Relaxed structures from a DFT study of Fe on W's site at the 1/2⟨111⟩ edge dislocation in W (Im-3m)

They can include metastable forms and reference structures, such as a clean host or a free molecule. Learned potentials proposed many of the starting structures, and made any amorphous part.

The defect in the dipole's cell (FeW608), relaxed in PBEsol with the first 429 atoms held:
609
Lattice="39.8148 0 0 0.4843 31.2347 -2.5757 0 0 7.7272" pbc="T T T"
W 19.298 15.622 -1.289
W 0.711 15.689 -1.291
W 3.355 15.82 -1.294
W 16.659 15.759 -1.286
W 6.01 15.929 -1.294
W 14.012 15.882 -1.284
W 8.679 15.984 -1.291
W 11.351 15.967 -1.287
W 3.272 20.339 -1.292
W 16.762 20.297 -1.286
W 5.967 20.417 -1.292
W 11.377 20.444 -1.288
W 14.076 20.389 -1.286
W 8.672 20.455 -1.29
W 3.152 24.807 -1.289
W 16.925 24.777 -1.291
W 5.909 24.88 -1.291
W 8.663 24.918 -1.29
W 11.415 24.911 -1.289
W 14.168 24.861 -1.289
W 19.92 29.047 -1.291
W 40.011 29.091 -1.287
W 3.028 29.21 -1.289
W 17.08 29.177 -1.29
W 5.849 29.31 -1.29
W 14.257 29.289 -1.29
W 8.653 29.368 -1.291
W 11.45 29.361 -1.29
W 5.374 9.097 -0.057
W 7.901 9.272 -0.063
W 0.574 0.068 -0.001
W 17.627 0.074 -0.002
W 3.426 0.197 -0.001
W 14.772 0.211 -0.003
W 6.273 0.311 -0.003
W 11.928 0.324 0
W 9.102 0.365 -0.002
W 26.237 4.12 -0.001
W 29.012 4.095 0
W 31.789 4.123 0.001
W 23.455 4.192 0
W 34.573 4.195 0
W 20.657 4.295 0.002
W 37.372 4.295 -0.003
W 0.37 4.408 -0.006
W 17.84 4.415 0.005
W 3.21 4.536 -0.01
W 14.991 4.553 0.006
W 6.105 4.687 -0.01
W 12.079 4.715 -0.001
W 9.093 4.819 0
W 23.569 8.638 -0.002
W 26.292 8.576 -0.002
W 29.019 8.553 -0.001
W 31.748 8.574 0.001
W 34.474 8.634 0.002
W 20.855 8.729 0.001
W 37.193 8.722 -0.002
W 18.154 8.838 0.008
W 39.901 8.827 -0.008
W 2.76 8.949 -0.023
W 15.489 8.968 0.026
W 10.375 9.293 0.041
W 37.052 13.234 0.002
W 21.007 13.252 -0.003
W 18.364 13.384 -0.001
W 39.701 13.363 0
W 2.523 13.502 -0.004
W 15.731 13.528 0.002
W 5.157 13.643 -0.005
W 7.801 13.742 -0.004
W 13.098 13.666 0.002
W 10.452 13.753 0
W 18.472 17.949 0.001
W 2.43 18.047 -0.005
W 5.097 18.148 -0.005
W 15.82 18.071 0.002
W 7.779 18.21 -0.003
W 10.468 18.217 0
W 13.151 18.166 0.002
W 18.644 22.481 -0.005
W 2.308 22.552 -0.002
W 5.031 22.632 -0.004
W 15.933 22.578 -0.001
W 7.758 22.681 -0.003
W 10.486 22.687 -0.001
W 13.212 22.651 0
W 18.875 26.91 -0.005
W 2.158 26.983 0
W 16.072 27.02 -0.002
W 4.952 27.076 -0.002
W 7.733 27.134 -0.003
W 10.508 27.145 -0.002
W 13.285 27.104 -0.001
W 21.919 31.124 0
W 36.119 31.087 -0.002
W 38.972 31.217 -0.001
W 12.895 9.13 0.063
W 7.845 6.914 1.249
W 25.276 1.925 1.288
W 28.078 1.872 1.288
W 30.875 1.887 1.288
W 22.458 2.027 1.288
W 33.685 1.962 1.288
W 36.509 2.071 1.286
W 19.623 2.152 1.289
W 39.346 2.193 1.285
W 2.385 2.325 1.284
W 16.77 2.29 1.288
W 13.895 2.44 1.286
W 5.261 2.468 1.286
W 8.141 2.579 1.282
W 11.014 2.568 1.288
W 28.098 6.325 1.287
W 30.85 6.332 1.288
W 22.591 6.436 1.289
W 25.346 6.362 1.287
W 33.605 6.383 1.288
W 19.829 6.534 1.292
W 36.365 6.465 1.286
W 17.058 6.646 1.3
W 39.13 6.564 1.281
W 2.091 6.674 1.271
W 4.908 6.789 1.259
W 14.248 6.765 1.31
W 11.331 6.902 1.325
W 25.418 10.831 1.284
W 28.12 10.79 1.286
W 30.826 10.796 1.288
W 33.528 10.847 1.29
W 22.728 10.913 1.284
W 36.219 10.936 1.29
W 20.054 11.022 1.287
W 38.894 11.047 1.287
W 17.401 11.149 1.293
W 1.731 11.175 1.279
W 4.355 11.326 1.27
W 14.775 11.3 1.302
W 6.958 11.479 1.267
W 9.565 11.543 1.288
W 12.173 11.461 1.306
W 20.178 15.576 1.285
W 1.592 15.734 1.284
W 17.539 15.714 1.289
W 14.896 15.844 1.292
W 4.239 15.86 1.281
W 12.24 15.945 1.29
W 6.899 15.955 1.283
W 9.57 15.986 1.287
W 1.483 20.271 1.284
W 17.653 20.261 1.288
W 4.169 20.369 1.283
W 6.868 20.435 1.285
W 12.278 20.431 1.289
W 14.973 20.361 1.29
W 9.574 20.457 1.287
W 1.309 24.746 1.289
W 17.845 24.745 1.283
W 4.072 24.835 1.286
W 15.086 24.836 1.286
W 6.828 24.898 1.285
W 9.58 24.921 1.286
W 12.332 24.899 1.287
W 20.871 29.001 1.285
W 38.115 29.006 1.289
W 1.141 29.131 1.288
W 18.025 29.135 1.285
W 3.97 29.246 1.286
W 6.786 29.336 1.285
W 12.383 29.343 1.285
W 15.196 29.255 1.286
W 9.586 29.374 1.285
W 3.644 8.994 2.544
W 6.228 9.16 2.504
W 8.746 9.3 2.54
W 18.579 0.028 2.575
W 1.525 0.112 2.575
W 4.377 0.238 2.574
W 15.724 0.166 2.573
W 7.218 0.338 2.571
W 12.874 0.291 2.574
W 10.042 0.362 2.574
W 27.163 4.106 2.575
W 29.937 4.099 2.576
W 32.716 4.143 2.576
W 24.384 4.164 2.575
W 35.505 4.226 2.575
W 21.591 4.258 2.577
W 38.308 4.331 2.572
W 1.313 4.449 2.568
W 18.781 4.373 2.579
W 15.946 4.505 2.583
W 4.167 4.583 2.566
W 7.089 4.737 2.574
W 13.058 4.661 2.581
W 10.076 4.81 2.566
W 24.476 8.614 2.573
W 27.2 8.563 2.574
W 29.928 8.555 2.576
W 32.656 8.59 2.577
W 21.758 8.696 2.575
W 35.381 8.661 2.577
W 19.052 8.8 2.581
W 38.098 8.755 2.572
W 0.982 8.865 2.564
W 16.375 8.921 2.593
W 13.754 9.07 2.625
W 11.222 9.255 2.642
W 21.891 13.211 2.572
W 19.244 13.339 2.574
W 37.936 13.276 2.577
W 0.766 13.408 2.574
W 16.608 13.479 2.577
W 3.401 13.55 2.571
W 13.976 13.623 2.578
W 6.037 13.683 2.571
W 11.336 13.732 2.577
W 8.685 13.758 2.573
W 19.353 17.905 2.576
W 0.66 17.966 2.572
W 16.705 18.033 2.577
W 3.317 18.084 2.57
W 14.043 18.138 2.578
W 5.99 18.174 2.571
W 8.675 18.219 2.573
W 11.364 18.205 2.576
W 16.838 22.548 2.574
W 3.215 22.581 2.572
W 14.12 22.63 2.576
W 5.939 22.653 2.572
W 8.667 22.688 2.573
W 11.395 22.68 2.575
W 19.814 26.871 2.57
W 40.102 26.911 2.577
W 3.09 27.016 2.574
W 17.005 26.986 2.572
W 5.88 27.1 2.573
W 8.658 27.144 2.573
W 11.433 27.137 2.574
W 14.212 27.08 2.574
W 22.871 31.078 2.576
W 37.07 31.13 2.574
W 20.015 31.216 2.575
W 3.022 6.712 3.841
W 5.87 6.835 3.829
W 5.223 11.382 3.842
W 7.826 11.514 3.846
W 26.212 1.9 3.864
W 29.01 1.869 3.864
W 31.81 1.906 3.864
W 23.399 1.989 3.863
W 34.625 1.996 3.863
W 20.57 2.109 3.864
W 37.454 2.111 3.861
W 0.48 2.236 3.86
W 17.724 2.243 3.864
W 3.342 2.372 3.86
W 14.856 2.39 3.862
W 6.223 2.512 3.862
W 11.973 2.532 3.86
W 9.099 2.584 3.859
W 26.263 6.345 3.862
W 29.015 6.322 3.863
W 31.768 6.345 3.864
W 23.51 6.408 3.863
W 34.524 6.407 3.863
W 20.75 6.499 3.866
W 37.286 6.497 3.86
W 0.238 6.599 3.854
W 17.984 6.607 3.872
W 15.193 6.724 3.884
W 8.96 6.919 3.85
W 12.319 6.864 3.899
W 26.318 10.813 3.861
W 29.022 10.786 3.862
W 31.728 10.808 3.864
W 23.624 10.882 3.859
W 34.427 10.874 3.866
W 20.943 10.983 3.861
W 37.113 10.971 3.865
W 18.283 11.105 3.866
W 39.78 11.088 3.86
W 2.609 11.222 3.852
W 15.648 11.246 3.874
W 13.041 11.413 3.883
W 10.437 11.53 3.874
W 39.646 15.643 3.862
W 18.419 15.668 3.863
W 2.473 15.778 3.858
W 15.778 15.802 3.867
W 5.124 15.897 3.857
W 13.127 15.916 3.867
W 7.788 15.974 3.86
W 10.46 15.981 3.864
W 18.542 20.222 3.863
W 2.377 20.306 3.859
W 15.868 20.331 3.865
W 5.068 20.395 3.859
W 7.77 20.447 3.861
W 13.178 20.412 3.865
W 10.476 20.453 3.863
W 18.767 24.71 3.857
W 2.231 24.778 3.863
W 16.005 24.808 3.861
W 4.99 24.859 3.861
W 7.746 24.911 3.861
W 10.498 24.919 3.862
W 13.25 24.882 3.862
W 39.063 29.049 3.864
W 18.971 29.092 3.86
W 2.086 29.171 3.863
W 16.137 29.217 3.861
W 4.91 29.28 3.861
W 13.319 29.319 3.861
W 7.72 29.356 3.861
W 10.518 29.371 3.861
W 16.676 0.12 5.149
W 5.325 0.277 5.149
W 13.822 0.253 5.149
W 8.161 0.356 5.148
W 36.438 4.259 5.149
W 39.246 4.369 5.146
W 2.259 4.491 5.142
W 5.133 4.634 5.141
W 11.078 4.768 5.137
W 25.384 8.593 5.149
W 39.001 8.79 5.146
W 1.873 8.905 5.135
W 4.513 9.043 5.108
W 7.064 9.223 5.073
W 22.777 13.173 5.147
W 20.125 13.295 5.148
W 1.645 13.455 5.149
W 4.278 13.598 5.146
W 6.918 13.717 5.147
W 1.544 18.008 5.147
W 4.206 18.118 5.146
W 6.884 18.195 5.147
W 17.742 22.515 5.148
W 4.122 22.608 5.147
W 6.848 22.669 5.148
W 17.939 26.949 5.147
W 6.806 27.119 5.148
W 9.583 27.148 5.149
W 15.141 27.052 5.149
W 39.438 0.025 5.15
W 2.475 0.155 5.151
W 10.984 0.347 5.151
W 25.311 4.14 5.151
W 28.088 4.098 5.151
W 30.863 4.108 5.152
W 22.524 4.224 5.152
W 33.644 4.167 5.151
W 19.72 4.334 5.154
W 16.896 4.459 5.158
W 14.028 4.606 5.156
W 8.095 4.783 5.159
W 28.11 8.556 5.15
W 30.838 8.562 5.152
W 33.565 8.611 5.153
W 22.663 8.666 5.15
W 36.287 8.69 5.151
W 19.952 8.763 5.154
W 17.263 8.878 5.163
W 14.616 9.017 5.187
W 12.057 9.2 5.225
W 9.556 9.3 5.156
W 38.819 13.319 5.152
W 17.486 13.431 5.151
W 14.854 13.577 5.154
W 12.218 13.703 5.154
W 9.568 13.762 5.15
W 17.589 17.992 5.153
W 14.932 18.106 5.154
W 9.572 18.221 5.15
W 12.259 18.189 5.153
W 1.403 22.52 5.151
W 15.027 22.606 5.151
W 9.577 22.69 5.15
W 12.304 22.668 5.151
W 1.223 26.947 5.152
W 4.022 27.047 5.15
W 12.358 27.123 5.15
W 23.822 31.034 5.152
W 20.968 31.17 5.151
W 38.021 31.173 5.15
W 27.145 1.883 6.44
W 29.943 1.875 6.44
W 32.746 1.932 6.439
W 24.338 1.955 6.439
W 35.567 2.032 6.438
W 21.515 2.067 6.44
W 18.675 2.197 6.44
W 38.399 2.151 6.436
W 1.431 2.28 6.436
W 15.814 2.339 6.439
W 4.301 2.42 6.437
W 12.933 2.49 6.436
W 7.182 2.55 6.436
W 10.057 2.582 6.439
W 27.181 6.332 6.438
W 29.933 6.325 6.439
W 24.428 6.383 6.439
W 32.686 6.362 6.44
W 35.444 6.435 6.438
W 21.671 6.467 6.441
W 38.208 6.53 6.435
W 1.163 6.636 6.426
W 18.907 6.569 6.446
W 3.961 6.749 6.413
W 6.849 6.882 6.393
W 27.219 10.799 6.437
W 29.924 10.788 6.439
W 32.629 10.825 6.441
W 21.835 10.947 6.436
W 24.52 10.855 6.435
W 35.324 10.903 6.442
W 38.005 11.008 6.439
W 0.849 11.131 6.433
W 19.167 11.063 6.44
W 16.523 11.196 6.447
W 3.483 11.273 6.424
W 6.089 11.435 6.417
W 8.694 11.537 6.429
W 16.128 6.685 6.456
W 13.293 6.811 6.466
W 10.273 6.922 6.451
W 13.906 11.357 6.457
W 11.304 11.501 6.455
W 29.915 19.698 -1.286
W 27.316 19.764 -1.312
W 32.513 19.801 -1.265
W 24.715 19.908 -1.309
W 35.115 19.966 -1.272
W 22.09 20.057 -1.298
W 37.746 20.113 -1.283
W 0.591 20.235 -1.29
W 19.436 20.184 -1.29
W 28.248 24.301 -1.321
W 31.701 24.324 -1.252
W 25.29 24.443 -1.316
W 34.614 24.487 -1.264
W 22.467 24.558 -1.307
W 37.423 24.605 -1.276
W 0.385 24.713 -1.285
W 19.689 24.672 -1.296
W 28.535 28.65 -1.29
W 31.394 28.669 -1.283
W 25.658 28.76 -1.286
W 34.275 28.806 -1.289
W 22.776 28.909 -1.29
W 37.156 28.959 -1.287
W 26.593 22.07 -0.071
W 29.023 13.025 -0.002
W 31.712 13.047 0.002
W 23.665 13.142 -0.005
W 26.337 13.059 -0.004
W 34.389 13.125 0.003
W 29.034 17.489 0
W 31.684 17.518 0.002
W 26.388 17.557 -0.003
W 34.32 17.644 0.005
W 23.754 17.683 -0.005
W 21.118 17.819 -0.002
W 36.952 17.787 0.002
W 39.592 17.924 -0.002
W 29.091 21.934 -0.026
W 24.012 22.239 -0.032
W 34.08 22.193 0.048
W 36.718 22.337 0.017
W 21.349 22.368 -0.012
W 39.406 22.453 0.005
W 30.458 26.405 0.004
W 27.497 26.476 0.007
W 24.554 26.649 -0.009
W 33.433 26.587 0.005
W 36.323 26.746 0.008
W 21.696 26.785 -0.009
W 39.16 26.872 0.003
W 27.611 30.895 -0.002
W 30.433 30.877 0.001
W 24.771 30.994 0
W 33.263 30.956 0.002
W 31.542 22 0.111
W 26.255 24.401 1.249
W 25.472 15.338 1.281
W 28.136 15.267 1.285
W 30.808 15.268 1.289
W 33.475 15.342 1.293
W 22.821 15.45 1.283
W 36.124 15.465 1.291
W 38.766 15.599 1.288
W 28.188 19.731 1.281
W 30.776 19.737 1.302
W 25.59 19.865 1.27
W 33.373 19.861 1.315
W 22.971 20.012 1.275
W 35.986 20.022 1.3
W 20.324 20.143 1.284
W 38.629 20.156 1.291
W 29.398 24.223 1.321
W 32.699 24.383 1.33
W 23.402 24.521 1.266
W 35.557 24.527 1.308
W 20.614 24.635 1.277
W 38.351 24.643 1.297
W 29.488 28.642 1.288
W 26.616 28.717 1.288
W 32.353 28.707 1.29
W 23.733 28.861 1.286
W 35.24 28.861 1.288
W 27.54 22.053 2.491
W 24.922 22.198 2.529
W 27.231 13.042 2.572
W 29.919 13.025 2.576
W 24.553 13.11 2.571
W 32.606 13.068 2.579
W 35.28 13.157 2.579
W 27.269 17.524 2.573
W 29.917 17.488 2.575
W 24.631 17.638 2.57
W 32.561 17.557 2.577
W 35.197 17.691 2.579
W 21.997 17.775 2.572
W 37.83 17.834 2.576
Fe 29.911 21.753 2.586
W 34.923 22.249 2.61
W 22.254 22.328 2.557
W 19.553 22.443 2.569
W 37.6 22.379 2.587
W 0.495 22.488 2.578
W 28.487 26.425 2.584
W 31.453 26.454 2.573
W 25.521 26.598 2.566
W 34.403 26.646 2.583
W 22.645 26.742 2.566
W 37.273 26.791 2.581
W 28.553 30.879 2.575
W 31.373 30.895 2.579
W 25.721 30.955 2.575
W 34.211 30.995 2.576
W 32.288 22.099 2.656
W 26.456 19.813 3.832
W 23.846 19.965 3.846
W 27.214 24.352 3.816
W 24.339 24.483 3.837
W 21.539 24.597 3.849
W 26.358 15.307 3.858
W 29.027 15.258 3.862
W 31.698 15.286 3.866
W 23.704 15.41 3.858
W 34.358 15.381 3.869
W 21.06 15.535 3.861
W 37.005 15.508 3.866
W 29.053 19.718 3.853
W 31.641 19.76 3.871
W 34.238 19.919 3.878
W 21.208 20.101 3.855
W 36.863 20.069 3.872
W 39.515 20.197 3.863
W 30.627 24.225 3.85
W 33.662 24.444 3.894
W 36.492 24.568 3.879
W 39.275 24.678 3.869
W 30.441 28.648 3.868
W 27.577 28.675 3.862
W 24.694 28.811 3.864
W 33.315 28.756 3.864
W 36.2 28.911 3.864
W 21.82 28.956 3.861
W 28.274 21.965 5.045
W 28.126 13.028 5.149
W 25.445 13.083 5.147
W 28.148 17.495 5.149
W 25.509 17.596 5.144
W 22.876 17.729 5.146
W 25.75 22.138 5.088
W 23.131 22.284 5.126
W 20.453 22.405 5.141
W 26.496 26.543 5.149
W 23.596 26.697 5.141
W 20.753 26.828 5.144
W 30.816 13.034 5.153
W 33.499 13.093 5.154
W 36.166 13.195 5.155
W 30.799 17.5 5.151
W 33.441 17.599 5.152
W 36.074 17.74 5.154
W 20.238 17.864 5.151
W 38.71 17.88 5.15
W 30.719 21.94 5.203
W 33.223 22.132 5.207
W 35.83 22.293 5.173
W 38.507 22.417 5.158
W 29.479 26.394 5.15
W 32.44 26.515 5.15
W 35.368 26.698 5.159
W 38.218 26.833 5.156
W 26.667 30.922 5.15
W 29.492 30.871 5.152
W 32.316 30.921 5.155
W 35.162 31.038 5.152
W 27.247 15.286 6.435
W 29.918 15.255 6.439
W 32.586 15.314 6.443
W 24.587 15.372 6.434
W 35.242 15.421 6.443
W 21.941 15.492 6.435
W 37.886 15.553 6.441
